Relaxed surfaces of Be2B2O5 (Pbcn)

Miller indices refer to the conventional cell with roughly a = 4.5 Å, b = 7.6 Å, c = 10.3 Å. A slab's termination, or an adsorbate's site, needn't be the most stable one. Unless it was free, the lattice is the bulk crystal's, which may come from another functional.

A (001) slab (8 B, 8 Be and 20 O atoms), relaxed in r2SCAN:
36
Lattice="4.4235 0 0 0 7.6019 0 0 0 24.2491" pbc="T T F"
Be 2.738 1.013 7.805
O 4.28 1.068 7.76
Be 0.538 2.496 7.773
O 2.076 2.444 7.902
O 1.861 7.422 7.93
O 4.099 3.69 7.974
B 0.624 0.028 8.355
B 2.905 3.448 8.501
O 4.416 7.015 9.407
O 2.429 3.975 9.668
B 1.872 3.292 10.71
B 0.436 6.823 10.673
O 0.622 3.61 11.133
O 1.635 7.326 11.109
O 2.589 2.312 11.385
O 4.069 6.121 11.57
Be 4.046 2.74 12.034
Be 1.806 1.05 12.11
Be 2.617 6.552 12.139
Be 0.378 4.862 12.215
O 0.355 1.481 12.679
O 1.834 5.29 12.864
O 2.789 0.276 13.14
O 3.802 3.992 13.116
B 2.552 4.31 13.539
B 3.987 0.779 13.576
O 1.994 3.627 14.581
O 0.007 0.587 14.842
B 1.519 4.154 15.748
B 3.8 7.574 15.895
O 2.562 0.18 16.319
O 0.325 3.912 16.275
O 2.347 5.158 16.347
Be 1.686 6.588 16.444
Be 3.886 5.106 16.476
O 0.144 6.534 16.489

A (101) slab (24 B, 24 Be and 60 O atoms), relaxed in r2SCAN:
108
Lattice="7.6019 0 0 0 11.6287 0 0 0 27.9375" pbc="T T F"
O 1.208 11.1 6.781
Be 2.141 10.047 7.458
O 2.78 8.701 7.647
B 1.085 0.011 7.999
O 1.912 5.468 8.31
O 0.362 1.056 8.506
Be 0.946 4.367 8.573
B 3.009 8.039 8.783
O 7.084 4.597 8.883
B 3.073 5.648 8.929
O 3.716 6.861 8.934
O 1.902 10.875 8.886
O 1.514 2.988 9.208
B 0.667 1.925 9.515
O 3.613 4.582 9.68
Be 1.62 9.826 9.89
Be 4.794 3.698 10.037
O 2.497 8.566 10.013
O 4.096 2.305 10.135
B 6.786 4.942 10.129
Be 2.723 3.283 10.168
O 5.525 10.547 10.472
O 7.128 6.142 10.702
O 0.2 1.818 10.808
Be 6.524 9.5 10.752
O 6.035 3.999 10.872
O 0.441 9.901 10.886
B 4.387 1.381 11.11
O 3.707 0.204 11.208
B 4.41 10.639 11.204
O 6.158 8.164 11.479
Be 6.584 2.647 11.594
Be 2.87 8.404 11.568
B 6.857 6.978 11.727
O 2.278 3.187 11.772
O 3.944 9.576 11.961
O 5.325 1.736 12.073
O 3.732 7.17 12.149
Be 1.081 2.16 12.176
B 0.792 9.71 12.219
Be 4.863 8.356 12.456
O 1.545 8.617 12.53
B 3.103 3.625 12.792
O 3.599 4.895 12.756
O 7.469 2.977 12.889
B 3.208 6.18 12.932
O 7.275 6.769 13.01
O 0.303 10.563 13.137
O 1.53 0.995 13.277
Be 1.061 7.495 13.597
Be 4.869 1.785 13.652
B 0.65 0.067 13.807
O 3.499 2.749 13.756
O 2.287 6.502 13.923
O 5.315 8.342 14.015
B 6.952 3.148 14.131
O 4.103 0.466 14.182
Be 2.733 1.43 14.286
Be 6.54 7.349 14.34
O 6.072 2.22 14.661
O 7.299 4.28 14.8
O 0.327 8.075 14.927
O 0.133 0.238 15.049
B 4.394 8.663 15.006
B 4.499 11.219 15.145
O 4.003 9.948 15.182
O 6.057 6.226 15.407
Be 2.739 6.488 15.481
B 6.81 5.134 15.718
Be 6.521 1.055 15.762
O 3.87 7.673 15.788
O 2.277 1.479 15.865
O 3.658 5.268 15.977
O 5.324 0.028 16.166
B 0.745 7.866 16.211
Be 1.018 0.568 16.344
Be 4.732 6.44 16.369
O 1.444 6.679 16.458
O 3.895 3.011 16.73
B 3.191 4.205 16.733
B 3.215 1.834 16.827
O 7.402 1.397 17.13
O 7.161 4.943 17.051
O 1.567 10.845 17.066
Be 1.078 5.343 17.186
O 0.474 8.702 17.235
O 2.076 4.296 17.465
O 3.506 0.911 17.802
B 0.816 9.901 17.809
Be 4.879 11.561 17.769
O 5.105 6.278 17.924
Be 2.808 11.146 17.901
Be 5.982 5.017 18.047
O 3.989 10.262 18.258
B 6.935 1.29 18.423
O 6.088 0.227 18.73
O 3.886 7.983 19.004
B 4.529 9.195 19.008
O 5.7 3.969 19.051
O 0.518 10.247 19.054
B 4.593 6.805 19.154
O 7.24 2.159 19.431
Be 6.656 10.476 19.365
O 5.69 9.375 19.628
B 6.517 3.204 19.938
O 4.822 6.143 20.29
Be 5.461 4.796 20.479
O 6.393 3.744 21.157

A (101) slab (40 B, 40 Be and 100 O atoms), relaxed in r2SCAN:
180
Lattice="7.6019 0 0 0 11.6287 0 0 0 36.1195" pbc="T T F"
O 1.294 11.172 6.793
Be 2.205 10.1 7.473
O 2.841 8.749 7.654
B 1.135 0.053 8.021
O 1.939 5.501 8.316
O 0.407 1.093 8.532
Be 0.969 4.4 8.571
O 7.098 4.617 8.846
B 3.052 8.068 8.783
B 3.098 5.681 8.94
O 3.754 6.886 8.926
O 1.92 10.89 8.911
O 1.528 3.038 9.246
B 0.696 1.962 9.545
O 3.626 4.622 9.711
Be 1.612 9.808 9.871
Be 4.8 3.713 10.029
O 2.517 8.572 10.013
O 4.088 2.328 10.139
B 6.802 4.955 10.094
Be 2.733 3.332 10.21
O 5.506 10.496 10.415
O 7.155 6.147 10.674
Be 6.502 9.449 10.712
O 0.228 1.85 10.838
O 6.053 4.012 10.839
O 0.413 9.853 10.841
B 4.399 1.398 11.102
O 3.742 0.21 11.195
B 4.42 10.629 11.184
O 6.155 8.134 11.488
Be 6.597 2.686 11.6
Be 2.874 8.417 11.574
B 6.871 6.953 11.721
O 2.305 3.235 11.816
O 3.957 9.584 11.971
O 5.337 1.762 12.061
Be 1.091 2.222 12.205
O 3.717 7.184 12.172
B 0.781 9.714 12.176
Be 4.867 8.35 12.462
O 1.533 8.629 12.516
O 7.472 3.065 12.892
B 3.117 3.668 12.85
O 3.586 4.944 12.862
B 3.214 6.236 13.016
O 7.297 6.714 12.996
O 0.332 10.629 13.051
O 1.526 1.065 13.324
Be 4.875 1.793 13.629
Be 1.064 7.508 13.595
B 0.695 0.07 13.806
O 3.53 2.782 13.799
O 2.334 6.607 14.03
O 5.336 8.298 14.011
O 4.083 0.49 14.159
B 6.982 3.155 14.156
Be 2.75 1.475 14.323
Be 6.546 7.267 14.337
O 6.105 2.178 14.614
O 7.368 4.187 14.942
O 0.282 8.076 14.87
B 4.47 8.689 15.02
O 0.211 0.131 15.076
O 4.042 9.969 15.128
B 4.491 11.251 15.122
O 6.105 6.149 15.448
Be 2.762 6.674 15.616
Be 6.558 1.025 15.681
B 6.923 5.099 15.842
O 2.307 1.492 15.91
O 4.002 7.746 15.882
O 5.316 0.084 16.135
O 3.6 5.424 16.185
B 0.699 8.057 16.163
Be 1.049 0.578 16.374
Be 4.851 6.487 16.427
O 1.5 7.008 16.584
B 3.116 1.947 16.942
O 7.401 1.489 16.978
O 3.535 3.233 16.996
O 0.282 9.026 17.009
B 3.139 4.521 17.093
O 7.34 5.034 17.137
O 1.488 11.044 17.444
Be 4.862 0.077 17.704
Be 1.056 5.896 17.695
O 3.536 1.07 17.894
B 0.664 10.006 17.86
O 5.295 6.525 18.001
O 2.307 4.953 18.119
O 4.065 10.409 18.225
B 6.938 1.472 18.259
Be 6.546 5.582 18.425
Be 2.74 11.401 18.415
O 6.114 0.434 18.675
O 0.262 6.445 18.983
B 4.463 6.957 19.026
O 7.32 2.453 19.11
O 4.067 8.246 19.124
O 0.201 9.989 19.141
B 4.486 9.531 19.177
O 6.101 4.47 19.535
Be 2.75 4.991 19.693
Be 6.553 10.9 19.746
O 4.002 6.054 19.934
B 6.903 3.421 19.956
O 2.285 11.394 19.984
O 3.6 3.733 20.238
O 5.295 9.986 20.209
B 0.679 6.38 20.277
Be 1.044 10.453 20.439
Be 4.84 4.804 20.504
O 1.497 5.33 20.671
B 3.111 0.228 20.997
O 3.56 1.509 20.992
O 7.391 11.347 21.043
B 3.132 2.789 21.1
O 7.32 3.402 21.25
O 0.234 7.291 21.177
O 1.497 9.3 21.506
Be 1.056 4.211 21.783
Be 4.852 10.003 21.796
B 0.62 8.323 21.964
O 3.519 10.988 21.96
O 2.266 3.18 22.109
O 5.268 4.871 22.089
O 4.072 8.697 22.321
B 6.907 11.408 22.313
Be 6.538 3.971 22.524
Be 2.727 9.685 22.49
O 6.076 10.414 22.796
O 7.27 0.849 23.069
O 0.305 4.764 23.123
B 4.387 5.242 23.103
O 0.129 8.413 23.228
O 4.015 6.534 23.258
B 4.485 7.81 23.269
O 6.069 2.85 23.603
Be 2.735 3.128 23.657
B 6.821 1.764 23.943
O 3.885 4.294 23.948
Be 6.511 9.256 23.914
O 3.644 1.894 24.149
O 2.265 9.716 24.058
O 5.297 8.244 24.303
B 0.731 4.525 24.399
Be 4.728 3.061 24.545
Be 1.005 8.792 24.519
O 1.446 3.345 24.632
B 3.182 0.849 24.936
O 3.86 11.268 24.924
B 3.203 10.08 25.018
O 7.189 1.626 25.278
O 1.549 7.466 25.281
O 7.374 9.628 25.282
Be 1.1 2.03 25.408
O 0.447 5.331 25.446
O 2.096 0.982 25.705
Be 4.869 8.147 25.91
B 0.8 6.523 26.026
O 3.514 9.15 25.98
O 5.085 2.906 26.107
Be 2.802 7.765 26.091
Be 5.99 1.67 26.248
O 3.976 6.857 26.409
B 6.906 9.516 26.575
O 6.073 8.441 26.874
O 5.682 0.589 27.208
O 3.848 4.592 27.194
B 4.504 5.798 27.179
B 4.55 3.41 27.336
O 0.504 6.861 27.274
Be 6.633 7.078 27.549
O 7.195 10.385 27.587
O 5.663 5.977 27.803
B 6.467 11.426 28.099
O 4.761 2.729 28.465
Be 5.397 1.378 28.646
O 6.308 0.306 29.327

A (111) slab (24 B, 24 Be and 60 O atoms), relaxed in r2SCAN:
108
Lattice="8.7953 0 0 2.2248 11.4139 0 0 0 25.9821" pbc="T T F"
O 10.568 11.052 7.47
O 4.054 2.996 8.002
Be 4.994 4.08 8.31
O 6.481 4.828 8.272
B 7.541 0.206 8.358
O 6.877 1.407 8.412
O 2.227 1.53 8.599
O 5.898 11.067 8.602
Be 7.972 4.442 8.726
Be 2.349 10.26 8.727
B 2.461 0.198 8.816
B 3.19 2.462 8.897
O 9.018 5.474 8.947
O 2.605 8.685 9.344
B 5.915 5.535 9.355
Be 6.219 9.909 9.441
O 3.696 10.805 9.375
B 6.914 2.25 9.478
O 7.996 3.126 9.578
O 9.774 10.825 9.552
O 4.773 4.872 9.702
O 6.393 6.662 9.907
O 5.277 8.729 9.891
B 1.097 5.446 9.966
B 1.764 7.824 9.991
Be 8.925 9.735 10.048
O 1.999 6.5 10.123
Be 3.835 9.42 10.15
O 3.267 2.867 10.252
O 5.93 2.375 10.422
O 7.448 9.955 10.396
Be 4.672 3.483 10.582
B 5.73 7.643 10.616
O 9.431 8.389 10.616
O 1.125 4.398 10.866
Be 8.746 3.299 11.002
Be 2.132 3.203 11.333
O 0.962 2.074 11.456
O 3.624 9.439 11.816
B 7.277 10.119 11.761
Be 6.213 2.694 12.019
O 5.569 7.59 11.966
O 4.979 3.766 12.113
O 7.629 3.43 12.205
Be 9.134 8.435 12.215
O 6.717 11.253 12.194
O 0.143 0.006 12.272
B 2.514 10.085 12.352
B 0.737 1.212 12.48
O 7.685 9.087 12.566
Be 4.339 8.329 12.739
O 2.751 3.498 12.862
B 3.963 4.145 12.92
O 10.331 9.324 12.937
O 9.38 7.1 13.046
B 4.728 0.865 13.062
O 5.94 1.513 13.12
Be 6.577 8.095 13.243
O 3.232 7.337 13.416
B 7.954 3.798 13.502
B 8.402 6.339 13.63
O 8.548 5.004 13.71
O 1.062 1.58 13.777
O 4.199 5.172 13.788
Be 1.782 7.989 13.768
O 3.712 1.244 13.87
Be 2.478 2.316 13.964
O 5.347 8.834 14.016
B 3.639 6.305 14.221
O 7.292 6.986 14.167
O 7.729 2.937 14.526
Be 6.56 1.807 14.649
Be 8.741 1.711 14.98
O 7.566 0.612 15.117
Be 4.019 1.528 15.4
O 10.28 8.035 15.366
B 5.186 8.781 15.366
O 2.761 2.635 15.56
O 3.469 6.469 15.587
O 5.424 2.143 15.73
Be 7.081 7.004 15.832
Be 1.991 6.689 15.934
O 8.917 9.925 15.859
B 9.152 8.6 15.992
B 9.819 10.978 16.016
O 5.639 7.695 16.091
O 4.523 9.762 16.075
O 3.919 0.138 16.28
O 0.696 1.884 16.404
O 1.142 5.599 16.431
B 1.777 2.76 16.505
Be 4.697 6.516 16.542
O 7.22 5.619 16.607
O 8.311 7.739 16.638
B 5.001 10.889 16.627
O 10.693 10.95 17.035
B 5.501 2.549 17.085
B 6.23 4.812 17.166
Be 0.719 0.568 17.256
Be 8.567 6.164 17.255
O 6.464 3.48 17.383
O 5.018 5.357 17.38
O 1.814 3.603 17.57
B 1.15 4.804 17.625
O 2.211 0.182 17.711
Be 3.697 0.93 17.672
O 4.637 2.015 17.98
O 9.143 5.372 18.512

A (112) slab (32 B, 32 Be and 80 O atoms), relaxed in r2SCAN:
144
Lattice="8.7953 0 0 4.4496 13.1959 0 0 0 26.036" pbc="T T F"
O 2.376 1.599 6.785
O 6.408 9.902 6.919
O 4 10.97 7.024
O 6.978 0.16 7.066
Be 5.599 11.216 7.116
Be 11.595 11.94 7.304
O 6.244 12.51 7.434
B 2.307 0.512 7.591
O 6.466 3.657 7.691
B 6.722 8.933 7.658
B 12.08 9.961 7.653
Be 3.165 2.307 7.83
O 3.544 8.729 7.931
O 10.846 10.668 8.1
B 6.916 0.925 8.16
Be 7.815 3.326 8.276
O 7.118 7.953 8.345
O 7.955 1.765 8.541
O 4.336 2.982 8.471
B 5.442 3.863 8.501
O 3.005 0.946 8.898
O 8.839 4.201 8.964
O 5.882 0.754 9.066
B 10.036 10.173 9.163
Be 4.525 1.556 9.307
Be 2.895 8.237 9.267
O 10.114 8.821 9.406
O 5.453 4.83 9.467
B 9.852 3.747 9.707
O 3.055 6.725 9.721
Be 8.63 1.486 9.95
Be 6.546 8.155 9.871
O 5.907 9.57 9.916
O 9.24 10.986 9.885
O 2.137 4.564 10.018
O 0.734 0.119 10.052
O 1.122 2.44 10.137
B 2.063 5.905 10.142
O 4.204 11.172 10.144
Be 2.007 1.087 10.217
B 4.656 9.847 10.233
Be 9.227 7.871 10.28
O 5.584 6.968 10.495
O 3.718 8.889 10.544
B 5.557 5.572 10.572
Be 6.095 0.752 10.676
B 4.98 12.143 10.698
O 9.769 6.502 10.796
O 4.764 1.698 10.875
Be 4.096 7.405 10.91
O 7.873 8.176 10.882
O 7.487 1.404 11.146
B 9.228 11.669 11.085
O 10.3 12.489 11.39
O 2.724 0.844 11.661
O 5.509 5.037 11.844
B 3.857 1.606 11.877
O 8.212 11.554 11.987
O 5.504 11.972 11.976
B 7.455 7.758 12.127
Be 9.201 5.955 12.246
B 7.975 1.207 12.427
O 3.636 6.845 12.375
Be 6.942 12.581 12.353
O 7.713 6.469 12.546
O 9.408 4.409 12.578
Be 10.987 12.206 12.818
Be 4.362 5.486 12.928
O 6.816 8.644 12.927
O 11.953 10.851 12.917
O 8.715 2.196 13.01
B 8.46 3.541 13.029
B 2.479 7.327 12.95
O 11.019 8.672 12.967
O 7.776 0.02 13.061
O 4.12 2.222 13.055
Be 6.579 5.382 13.051
Be 4.396 11.862 13.161
O 3.227 4.399 13.435
O 10.327 6.46 13.402
O 7.304 4.023 13.606
B 11.756 9.664 13.55
Be 8.441 11.486 13.625
Be 1.739 4.914 13.735
B 3.484 3.11 13.855
O 9.88 12.096 14.003
O 7.172 12.513 13.991
O 5.431 5.831 14.135
B 7.077 9.264 14.103
O 8.211 10.028 14.317
O 5.083 11.579 14.589
O 3.448 9.467 14.832
B 6.155 12.399 14.894
O 3.068 2.694 15.101
Be 6.844 3.465 15.073
O 6.17 9.175 15.105
O 9.967 4.369 15.185
Be 4.839 10.121 15.303
B 10.405 11.924 15.28
O 7.222 1.981 15.44
B 5.384 5.299 15.408
O 5.357 3.904 15.488
B 6.283 1.023 15.749
Be 1.714 3.001 15.704
B 8.876 4.966 15.837
O 9.812 8.432 15.841
Be 8.928 9.785 15.761
O 11.183 12.894 15.833
O 10.202 10.752 15.926
O 8.799 6.307 15.957
Be 11.1 9.386 16.028
O 5.033 1.302 16.07
Be 4.394 2.717 16.112
O 6.145 13.081 16.094
O 7.886 4.146 16.26
B 9.879 7.124 16.267
O 5.491 6.046 16.509
O 0.826 2.051 16.578
Be 8.045 2.635 16.716
Be 6.41 9.318 16.673
B 0.902 0.698 16.819
O 5.053 10.118 16.913
O 10.895 6.669 17.007
O 7.93 9.93 17.08
O 11.775 9.105 17.436
B 5.496 7.01 17.477
O 6.601 7.894 17.512
O 3.822 2.923 17.638
Be 3.122 7.544 17.698
B 4.017 9.947 17.818
O 0.092 0.204 17.882
O 7.398 2.146 18.054
Be 7.77 8.571 18.151
B 7.655 0.913 18.331
B 4.218 1.944 18.328
O 4.47 7.212 18.286
B 8.629 10.367 18.386
O 9.141 11.565 18.54
Be 12.584 12.128 18.674
O 3.953 10.711 18.912
Be 9.789 12.857 18.865
O 11.387 13.101 18.958
O 4.533 0.976 19.068
O 8.56 9.282 19.194
